Relaxed crystal structures

Bi2TeO6 (P21/c), relaxed in PBE:
{"group": "P2_1/c", "cell": {"a": 8.833, "b": 5.42, "c": 5.436, "beta": 105.48}, "sites": [["Te", "2a", 0, 0, 0], ["Bi", "4e", 0.3466, 0.5127, 0.1917], ["O", "4e", 0.0552, 0.199, 0.3222], ["O", "4e", 0.5027, 0.2494, 0.5018], ["O", "4e", 0.2174, -0.0784, 0.0777]]}

BiCdO2I (C2/m), relaxed in PBE:
{"group": "C2/m", "cell": {"a": 13.916, "b": 4.104, "c": 8.042, "beta": 107.6}, "sites": [["Bi", "4i", 0.1647, 0, 0.8284], ["Cd", "4i", 0.179, 0, 0.3412], ["O", "4i", 0.2573, 0, 0.1154], ["O", "4i", 0.2525, 0, 0.6418], ["I", "2b", 0, 0.5, 0], ["I", "2d", 0, 0.5, 0.5]]}

TlBiO2 (C2/c), relaxed in PBE:
{"group": "C2/c", "cell": {"a": 7.762, "b": 11.524, "c": 5.742, "beta": 129.96}, "sites": [["Tl", "4e", 0, 0.6258, 0.25], ["Bi", "4e", 0, 0.085, 0.25], ["O", "8f", 0.2239, -0.0161, 0.2311]]}
